Relaxed structures from a DFT study of interstitial Mg at the threading mixed (a+c) dislocation in GaN (P63mc)

They can include metastable forms and reference structures, such as a clean host or a free molecule. Learned potentials proposed many of the starting structures, and made any amorphous part.

The defect in the perfect supercell (Ga336MgN336, charge +2), relaxed in r2SCAN:
673
Lattice="17.5099 -19.2996 0 20.6935 19.2996 0 0 0 10.3674" pbc="T T T"
Ga 17.51 -17.481 0.009
Ga 22.321 -14.708 0.013
Ga 11.125 -11.94 0
Ga 14.309 -11.937 0.009
Ga 20.711 -11.937 0.009
Ga 23.896 -11.938 0
Ga 12.719 -9.179 0
Ga 15.904 -9.157 0.013
Ga 19.116 -9.156 0.013
Ga 22.302 -9.178 0
Ga 14.319 -6.418 -0.001
Ga 17.511 -6.417 0.002
Ga 1.593 -0.939 0
Ga 4.783 -0.932 -0.001
Ga 36.61 -0.939 0
Ga 3.205 1.81 0.012
Ga 6.38 1.832 0.002
Ga 31.823 1.831 0.002
Ga 34.998 1.809 0.012
Ga 33.392 4.591 0.012
Ga 15.819 -14.761 0.104
Ga 19.201 -14.761 0.104
Ga 17.51 -11.832 0.104
N 11.138 -11.945 1.949
N 23.882 -11.945 1.949
N 9.548 -9.189 1.948
N 12.73 -9.187 1.949
N 22.29 -9.187 1.949
N 25.472 -9.188 1.947
N 7.957 -6.433 1.947
N 11.14 -6.431 1.948
N 23.88 -6.43 1.947
N 27.063 -6.432 1.946
N 30.246 -6.433 1.945
N 6.367 -3.677 1.948
N 9.549 -3.675 1.947
N 12.734 -3.675 1.948
N 15.918 -3.675 1.949
N 19.102 -3.675 1.948
N 22.287 -3.674 1.947
N 25.471 -3.674 1.946
N 28.654 -3.676 1.946
N 31.836 -3.677 1.946
N 1.592 -0.924 1.949
N 7.959 -0.919 1.949
N 11.143 -0.918 1.947
N 14.326 -0.918 1.946
N 17.51 -0.919 1.946
N 20.694 -0.918 1.945
N 23.878 -0.918 1.945
N 27.061 -0.918 1.946
N 30.245 -0.919 1.948
N 36.611 -0.924 1.949
N 9.552 1.838 1.949
N 12.735 1.838 1.946
N 15.919 1.838 1.944
N 19.102 1.838 1.944
N 22.285 1.838 1.944
N 25.469 1.838 1.945
N 28.652 1.838 1.948
N 11.145 4.595 1.947
N 14.327 4.595 1.944
N 17.51 4.595 1.943
N 20.693 4.595 1.943
N 23.876 4.595 1.944
N 27.059 4.595 1.946
N 9.555 7.353 1.947
N 12.737 7.352 1.945
N 15.919 7.351 1.943
N 19.102 7.351 1.943
N 22.284 7.351 1.943
N 25.467 7.352 1.945
N 28.649 7.353 1.947
N 11.145 10.11 1.945
N 14.328 10.108 1.944
N 17.51 10.108 1.943
N 20.693 10.108 1.944
N 23.876 10.108 1.944
N 27.059 10.109 1.946
N 15.918 12.864 1.945
N 19.102 12.864 1.945
N 22.285 12.864 1.945
N 25.468 12.865 1.946
N 17.509 15.62 1.947
N 20.693 15.62 1.947
N 23.877 15.62 1.947
N 17.51 -17.456 1.958
N 15.913 -14.707 2.011
N 19.107 -14.707 2.011
N 22.287 -14.708 1.962
N 14.331 -11.95 1.958
N 17.51 -11.941 2.011
N 20.689 -11.95 1.958
N 15.921 -9.187 1.962
N 19.1 -9.186 1.962
N 14.325 -6.431 1.952
N 17.51 -6.431 1.955
N 20.695 -6.431 1.951
N 4.776 -0.92 1.952
N 33.427 -0.921 1.951
N 3.187 1.839 1.962
N 6.368 1.838 1.955
N 31.835 1.838 1.954
N 35.016 1.839 1.962
N 7.962 4.596 1.951
N 30.242 4.595 1.951
N 33.426 4.592 1.962
Ga 14.297 -15.64 2.628
Ga 17.51 -15.64 2.63
Ga 20.723 -15.64 2.628
Ga 12.713 -12.868 2.585
Ga 15.904 -12.858 2.63
Ga 19.117 -12.857 2.63
Ga 22.307 -12.867 2.585
Ga 11.132 -10.103 2.589
Ga 14.317 -10.09 2.585
Ga 17.51 -10.075 2.628
Ga 20.703 -10.089 2.585
Ga 23.889 -10.102 2.588
Ga 27.069 -10.107 2.585
Ga 28.656 -7.352 2.584
Ga 9.546 -7.348 2.586
Ga 12.728 -7.34 2.588
Ga 15.915 -7.334 2.596
Ga 19.106 -7.334 2.596
Ga 22.293 -7.34 2.588
Ga 25.475 -7.347 2.586
Ga 4.777 -4.601 2.586
Ga 7.959 -4.596 2.586
Ga 11.141 -4.589 2.587
Ga 14.325 -4.585 2.588
Ga 17.511 -4.584 2.589
Ga 20.696 -4.585 2.588
Ga 23.88 -4.588 2.585
Ga 27.062 -4.593 2.584
Ga 30.243 -4.598 2.585
Ga 35.013 -1.851 2.587
Ga 3.189 -1.85 2.588
Ga 6.373 -1.843 2.588
Ga 9.554 -1.837 2.587
Ga 12.736 -1.834 2.586
Ga 15.919 -1.832 2.586
Ga 19.103 -1.832 2.585
Ga 22.286 -1.833 2.585
Ga 25.468 -1.836 2.584
Ga 28.649 -1.84 2.585
Ga 31.83 -1.845 2.588
Ga 1.604 0.901 2.585
Ga 4.789 0.908 2.596
Ga 7.968 0.916 2.59
Ga 11.148 0.92 2.586
Ga 14.329 0.921 2.584
Ga 17.511 0.922 2.583
Ga 20.693 0.922 2.583
Ga 23.875 0.92 2.584
Ga 27.056 0.918 2.585
Ga 30.235 0.914 2.589
Ga 33.414 0.907 2.596
Ga 36.599 0.901 2.585
Ga 6.385 3.671 2.596
Ga 9.561 3.675 2.588
Ga 12.74 3.676 2.584
Ga 15.921 3.677 2.583
Ga 19.102 3.677 2.582
Ga 22.283 3.676 2.583
Ga 25.463 3.675 2.584
Ga 28.642 3.674 2.588
Ga 31.819 3.67 2.596
Ga 7.974 6.434 2.588
Ga 11.151 6.433 2.585
Ga 14.331 6.432 2.583
Ga 17.511 6.432 2.582
Ga 20.692 6.432 2.582
Ga 23.873 6.432 2.583
Ga 27.052 6.432 2.585
Ga 30.23 6.433 2.588
Ga 12.739 9.19 2.583
Ga 15.92 9.188 2.583
Ga 19.101 9.187 2.582
Ga 22.283 9.187 2.583
Ga 25.464 9.188 2.584
Ga 28.645 9.191 2.586
Ga 14.327 11.944 2.583
Ga 17.509 11.942 2.583
Ga 20.692 11.941 2.583
Ga 23.876 11.943 2.584
Ga 27.058 11.946 2.585
Ga 15.915 14.697 2.585
Ga 19.1 14.695 2.585
Ga 22.286 14.696 2.585
Ga 20.693 17.448 2.588
N 12.715 -12.87 4.536
N 22.305 -12.869 4.536
N 11.138 -10.107 4.542
N 14.32 -10.09 4.536
N 20.7 -10.09 4.536
N 23.882 -10.106 4.542
N 27.064 -10.109 4.538
N 15.918 -7.35 4.55
N 28.654 -7.352 4.537
N 9.549 -7.35 4.539
N 12.731 -7.343 4.54
N 19.102 -7.35 4.549
N 22.289 -7.343 4.54
N 25.472 -7.349 4.538
N 4.778 -4.598 4.538
N 7.959 -4.594 4.539
N 11.141 -4.591 4.539
N 14.326 -4.592 4.541
N 17.51 -4.593 4.542
N 20.694 -4.592 4.541
N 23.879 -4.59 4.538
N 27.062 -4.593 4.537
N 30.244 -4.596 4.537
N 3.189 -1.845 4.54
N 6.369 -1.838 4.541
N 9.551 -1.836 4.539
N 12.735 -1.836 4.539
N 15.919 -1.837 4.539
N 19.102 -1.837 4.538
N 22.286 -1.836 4.537
N 25.47 -1.836 4.537
N 28.652 -1.837 4.538
N 31.835 -1.839 4.54
N 35.014 -1.846 4.54
N 1.605 0.904 4.536
N 4.777 0.919 4.549
N 7.96 0.92 4.542
N 11.144 0.92 4.539
N 14.327 0.919 4.537
N 17.51 0.919 4.536
N 20.693 0.919 4.536
N 23.877 0.92 4.537
N 27.06 0.92 4.538
N 30.244 0.919 4.542
N 33.427 0.918 4.549
N 36.599 0.904 4.536
N 6.369 3.676 4.549
N 9.553 3.676 4.541
N 12.736 3.676 4.537
N 15.919 3.675 4.536
N 19.102 3.675 4.535
N 22.285 3.675 4.535
N 25.468 3.676 4.537
N 28.651 3.675 4.54
N 31.835 3.676 4.549
N 7.968 6.433 4.54
N 11.148 6.432 4.537
N 14.329 6.432 4.536
N 17.511 6.432 4.535
N 20.693 6.432 4.535
N 23.875 6.432 4.536
N 27.056 6.432 4.537
N 30.235 6.432 4.54
N 12.736 9.189 4.536
N 15.919 9.189 4.535
N 19.102 9.188 4.535
N 22.285 9.188 4.535
N 25.467 9.189 4.537
N 28.65 9.19 4.538
N 14.326 11.945 4.536
N 17.509 11.945 4.536
N 20.693 11.945 4.536
N 23.877 11.945 4.537
N 27.06 11.946 4.537
N 15.916 14.7 4.537
N 19.101 14.7 4.538
N 22.286 14.701 4.538
N 20.693 17.456 4.541
N 14.327 -15.623 4.579
N 17.51 -15.636 4.591
N 20.693 -15.622 4.579
N 15.907 -12.86 4.591
N 19.113 -12.859 4.591
N 17.51 -10.11 4.579
Ga 17.51 -17.523 5.136
Ga 14.273 -11.916 5.136
Ga 20.747 -11.916 5.136
Ga 15.911 -14.708 5.201
Ga 19.109 -14.708 5.201
Ga 22.303 -14.703 5.191
Ga 11.116 -11.941 5.178
Ga 17.51 -11.939 5.2
Ga 23.904 -11.94 5.178
Ga 9.538 -9.184 5.178
Ga 12.715 -9.171 5.178
Ga 15.909 -9.175 5.192
Ga 19.112 -9.174 5.192
Ga 22.305 -9.17 5.178
Ga 25.483 -9.183 5.178
Ga 7.954 -6.432 5.177
Ga 11.134 -6.423 5.178
Ga 14.321 -6.422 5.182
Ga 17.511 -6.421 5.184
Ga 20.7 -6.421 5.181
Ga 23.887 -6.422 5.177
Ga 27.067 -6.429 5.176
Ga 30.247 -6.435 5.176
Ga 6.367 -3.68 5.178
Ga 9.549 -3.673 5.178
Ga 12.733 -3.67 5.178
Ga 15.918 -3.669 5.179
Ga 19.103 -3.668 5.179
Ga 22.289 -3.669 5.178
Ga 25.473 -3.671 5.176
Ga 28.653 -3.676 5.176
Ga 31.834 -3.682 5.177
Ga 1.598 -0.946 5.177
Ga 4.78 -0.929 5.181
Ga 7.963 -0.921 5.18
Ga 11.145 -0.917 5.178
Ga 14.328 -0.915 5.177
Ga 17.511 -0.915 5.177
Ga 20.694 -0.915 5.176
Ga 23.877 -0.916 5.176
Ga 27.059 -0.918 5.177
Ga 30.24 -0.923 5.179
Ga 33.422 -0.93 5.181
Ga 36.604 -0.946 5.177
Ga 3.191 1.823 5.192
Ga 6.376 1.834 5.184
Ga 9.557 1.838 5.179
Ga 12.738 1.839 5.177
Ga 15.92 1.84 5.175
Ga 19.102 1.84 5.175
Ga 22.284 1.839 5.175
Ga 25.466 1.838 5.176
Ga 28.646 1.836 5.179
Ga 31.827 1.833 5.184
Ga 35.012 1.822 5.191
Ga 7.972 4.596 5.181
Ga 11.151 4.596 5.177
Ga 14.331 4.595 5.175
Ga 17.511 4.595 5.174
Ga 20.692 4.595 5.174
Ga 23.873 4.595 5.175
Ga 27.053 4.595 5.177
Ga 30.232 4.595 5.181
Ga 33.41 4.596 5.191
Ga 19.102 7.35 5.174
Ga 22.282 7.35 5.174
Ga 9.566 7.355 5.177
Ga 12.742 7.352 5.175
Ga 15.921 7.351 5.174
Ga 25.461 7.351 5.175
Ga 28.638 7.354 5.177
Ga 11.151 10.111 5.176
Ga 14.33 10.107 5.175
Ga 17.51 10.105 5.174
Ga 20.692 10.104 5.174
Ga 23.873 10.106 5.175
Ga 27.053 10.109 5.176
Ga 15.917 12.86 5.175
Ga 19.101 12.857 5.175
Ga 22.284 12.858 5.176
Ga 25.467 12.861 5.176
Ga 17.506 15.609 5.177
Ga 20.693 15.608 5.177
Ga 23.88 15.61 5.177
N 17.51 -17.6 7.094
N 22.279 -14.698 7.148
N 11.111 -11.939 7.132
N 14.206 -11.878 7.095
N 20.814 -11.877 7.095
N 23.909 -11.939 7.132
N 9.541 -9.185 7.131
N 12.712 -9.166 7.132
N 15.916 -9.198 7.148
N 19.104 -9.198 7.148
N 22.309 -9.166 7.132
N 25.48 -9.184 7.13
N 7.955 -6.431 7.13
N 11.134 -6.423 7.131
N 14.325 -6.432 7.135
N 17.51 -6.434 7.137
N 20.695 -6.432 7.135
N 23.886 -6.423 7.13
N 27.066 -6.43 7.129
N 30.247 -6.433 7.128
N 6.366 -3.676 7.131
N 9.548 -3.672 7.131
N 12.734 -3.674 7.132
N 15.918 -3.675 7.132
N 19.102 -3.675 7.132
N 22.287 -3.674 7.13
N 25.473 -3.672 7.129
N 28.655 -3.675 7.129
N 31.837 -3.677 7.13
N 1.6 -0.95 7.132
N 36.603 -0.951 7.132
N 4.774 -0.92 7.135
N 7.958 -0.917 7.133
N 11.143 -0.918 7.131
N 14.327 -0.919 7.13
N 17.51 -0.919 7.129
N 20.694 -0.919 7.129
N 23.878 -0.918 7.129
N 27.062 -0.917 7.13
N 30.245 -0.918 7.132
N 33.429 -0.92 7.134
N 3.175 1.841 7.148
N 6.366 1.84 7.137
N 9.551 1.838 7.132
N 12.735 1.838 7.13
N 15.919 1.838 7.128
N 19.102 1.838 7.128
N 22.285 1.838 7.128
N 25.469 1.838 7.129
N 28.653 1.838 7.132
N 31.837 1.839 7.137
N 35.028 1.841 7.147
N 7.96 4.596 7.135
N 11.145 4.595 7.13
N 14.328 4.595 7.128
N 17.51 4.594 7.127
N 20.693 4.594 7.127
N 23.876 4.594 7.128
N 27.059 4.595 7.13
N 30.243 4.596 7.134
N 33.435 4.601 7.147
N 9.564 7.355 7.13
N 12.74 7.352 7.128
N 15.92 7.351 7.127
N 19.102 7.351 7.127
N 22.283 7.351 7.127
N 25.464 7.352 7.128
N 28.64 7.354 7.13
N 11.148 10.111 7.129
N 14.328 10.108 7.128
N 17.51 10.107 7.127
N 20.693 10.106 7.127
N 23.875 10.107 7.128
N 27.056 10.109 7.129
N 15.918 12.861 7.128
N 19.101 12.861 7.128
N 22.285 12.861 7.128
N 25.468 12.862 7.129
N 17.506 15.611 7.13
N 20.693 15.612 7.13
N 23.88 15.612 7.13
N 15.959 -14.681 7.2
N 19.061 -14.68 7.2
N 17.51 -11.994 7.2
Ga 17.51 -15.853 7.652
Ga 15.719 -12.751 7.653
Ga 19.301 -12.751 7.652
Ga 14.312 -15.632 7.796
Ga 20.708 -15.631 7.796
Ga 12.661 -12.866 7.784
Ga 22.359 -12.865 7.784
Ga 11.121 -10.097 7.772
Ga 17.51 -10.092 7.796
Ga 23.9 -10.096 7.771
Ga 27.073 -10.106 7.769
Ga 14.289 -10.045 7.784
Ga 20.731 -10.045 7.784
Ga 28.657 -7.351 7.768
Ga 9.543 -7.345 7.77
Ga 12.72 -7.327 7.774
Ga 15.917 -7.335 7.777
Ga 19.104 -7.335 7.777
Ga 22.301 -7.326 7.773
Ga 25.478 -7.344 7.769
Ga 4.779 -4.605 7.77
Ga 7.959 -4.594 7.77
Ga 11.139 -4.585 7.771
Ga 14.326 -4.585 7.771
Ga 17.511 -4.584 7.773
Ga 20.696 -4.585 7.771
Ga 23.883 -4.583 7.77
Ga 27.063 -4.592 7.768
Ga 30.243 -4.597 7.768
Ga 3.197 -1.863 7.773
Ga 35.005 -1.864 7.773
Ga 6.373 -1.842 7.771
Ga 9.553 -1.836 7.771
Ga 12.736 -1.833 7.769
Ga 15.919 -1.832 7.769
Ga 19.103 -1.832 7.769
Ga 22.286 -1.833 7.768
Ga 25.469 -1.834 7.768
Ga 28.649 -1.839 7.769
Ga 31.829 -1.844 7.771
Ga 1.628 0.855 7.784
Ga 4.788 0.91 7.777
Ga 7.967 0.917 7.773
Ga 11.148 0.92 7.77
Ga 14.329 0.921 7.768
Ga 17.511 0.922 7.767
Ga 20.693 0.921 7.767
Ga 23.875 0.921 7.767
Ga 27.056 0.919 7.769
Ga 30.236 0.915 7.772
Ga 33.415 0.909 7.776
Ga 36.575 0.855 7.784
Ga 6.383 3.671 7.777
Ga 9.561 3.674 7.771
Ga 12.741 3.676 7.768
Ga 15.921 3.676 7.766
Ga 19.102 3.676 7.766
Ga 22.283 3.676 7.766
Ga 25.463 3.675 7.768
Ga 28.643 3.673 7.771
Ga 31.821 3.67 7.776
Ga 7.989 6.434 7.773
Ga 11.156 6.433 7.769
Ga 14.332 6.432 7.767
Ga 17.512 6.431 7.766
Ga 20.692 6.431 7.766
Ga 23.871 6.431 7.767
Ga 27.047 6.432 7.769
Ga 30.215 6.433 7.773
Ga 12.74 9.189 7.767
Ga 15.92 9.187 7.766
Ga 19.101 9.186 7.766
Ga 22.282 9.186 7.766
Ga 25.463 9.188 7.768
Ga 28.641 9.192 7.77
Ga 14.326 11.943 7.767
Ga 17.509 11.94 7.767
Ga 20.692 11.94 7.767
Ga 23.876 11.941 7.768
Ga 27.058 11.945 7.769
Ga 15.912 14.693 7.769
Ga 19.099 14.691 7.769
Ga 22.287 14.691 7.769
Ga 20.693 17.436 7.771
Mg 17.51 -13.785 8.767
N 14.298 -15.64 9.747
N 17.51 -15.593 9.711
N 20.722 -15.639 9.747
N 12.738 -12.868 9.733
N 15.945 -12.881 9.711
N 19.076 -12.881 9.711
N 22.283 -12.868 9.733
N 11.141 -10.108 9.724
N 14.33 -10.111 9.733
N 17.51 -10.076 9.747
N 20.69 -10.11 9.733
N 23.879 -10.108 9.723
N 27.063 -10.109 9.722
N 9.55 -7.351 9.723
N 25.47 -7.35 9.722
N 28.653 -7.352 9.721
N 12.734 -7.349 9.726
N 15.916 -7.342 9.729
N 19.104 -7.342 9.729
N 22.286 -7.349 9.726
N 4.776 -4.597 9.723
N 7.96 -4.595 9.723
N 11.142 -4.593 9.724
N 14.325 -4.59 9.724
N 17.51 -4.591 9.725
N 20.695 -4.59 9.724
N 23.878 -4.592 9.722
N 27.061 -4.594 9.721
N 30.244 -4.596 9.721
N 3.185 -1.84 9.726
N 6.37 -1.84 9.724
N 9.552 -1.837 9.723
N 12.735 -1.836 9.722
N 15.918 -1.836 9.722
N 19.102 -1.836 9.722
N 22.286 -1.836 9.721
N 25.469 -1.837 9.721
N 28.652 -1.838 9.722
N 31.833 -1.841 9.723
N 35.018 -1.84 9.725
N 1.592 0.923 9.733
N 4.783 0.913 9.729
N 7.962 0.918 9.726
N 11.144 0.919 9.723
N 14.327 0.92 9.721
N 17.51 0.919 9.72
N 20.694 0.92 9.72
N 23.877 0.92 9.72
N 27.06 0.919 9.722
N 30.242 0.918 9.725
N 33.421 0.912 9.729
N 36.611 0.923 9.733
N 6.377 3.674 9.729
N 9.555 3.676 9.724
N 12.737 3.676 9.721
N 15.919 3.676 9.719
N 19.102 3.676 9.719
N 22.285 3.676 9.719
N 25.467 3.676 9.72
N 28.648 3.675 9.723
N 31.827 3.673 9.729
N 7.962 6.433 9.726
N 11.145 6.433 9.722
N 14.328 6.432 9.72
N 17.51 6.432 9.719
N 20.693 6.432 9.719
N 23.876 6.432 9.72
N 27.058 6.432 9.722
N 30.242 6.432 9.726
N 12.736 9.189 9.72
N 15.919 9.189 9.719
N 19.102 9.189 9.719
N 22.285 9.189 9.719
N 25.468 9.189 9.72
N 28.651 9.19 9.722
N 14.326 11.946 9.72
N 17.509 11.945 9.72
N 20.693 11.945 9.72
N 23.877 11.946 9.72
N 27.06 11.947 9.722
N 15.917 14.702 9.722
N 19.101 14.702 9.722
N 22.286 14.702 9.722
N 20.693 17.459 9.723
Ga 9.54 -9.186 10.363
Ga 25.481 -9.184 10.362
Ga 7.955 -6.433 10.361
Ga 11.135 -6.426 10.364
Ga 20.702 -6.418 10.366
Ga 23.886 -6.425 10.363
Ga 27.066 -6.43 10.36
Ga 30.246 -6.435 10.359
Ga 6.368 -3.681 10.362
Ga 9.549 -3.674 10.362
Ga 12.732 -3.669 10.363
Ga 15.918 -3.668 10.363
Ga 19.104 -3.667 10.363
Ga 22.289 -3.668 10.361
Ga 25.472 -3.672 10.36
Ga 28.653 -3.677 10.36
Ga 31.834 -3.683 10.361
Ga 7.963 -0.922 10.364
Ga 11.145 -0.917 10.362
Ga 14.328 -0.915 10.361
Ga 17.511 -0.914 10.36
Ga 20.695 -0.915 10.36
Ga 23.877 -0.916 10.36
Ga 27.059 -0.919 10.361
Ga 30.239 -0.924 10.363
Ga 33.42 -0.933 10.366
Ga 9.559 1.837 10.363
Ga 12.739 1.839 10.36
Ga 15.92 1.84 10.359
Ga 19.102 1.84 10.358
Ga 22.284 1.839 10.359
Ga 25.465 1.838 10.36
Ga 28.645 1.836 10.363
Ga 7.976 4.596 10.366
Ga 11.152 4.596 10.361
Ga 14.331 4.595 10.359
Ga 17.511 4.595 10.358
Ga 20.692 4.595 10.358
Ga 23.873 4.595 10.359
Ga 27.052 4.595 10.361
Ga 30.227 4.594 10.366
Ga 9.563 7.355 10.362
Ga 12.741 7.353 10.359
Ga 15.921 7.351 10.358
Ga 19.102 7.35 10.358
Ga 22.282 7.35 10.358
Ga 25.462 7.351 10.36
Ga 28.641 7.354 10.363
Ga 11.15 10.111 10.36
Ga 14.329 10.107 10.359
Ga 17.511 10.105 10.358
Ga 20.692 10.105 10.358
Ga 23.874 10.106 10.359
Ga 27.054 10.109 10.36
Ga 15.918 12.86 10.359
Ga 19.101 12.858 10.359
Ga 22.284 12.859 10.36
Ga 25.467 12.862 10.361
Ga 17.507 15.612 10.362
Ga 20.693 15.61 10.362
Ga 23.878 15.613 10.363
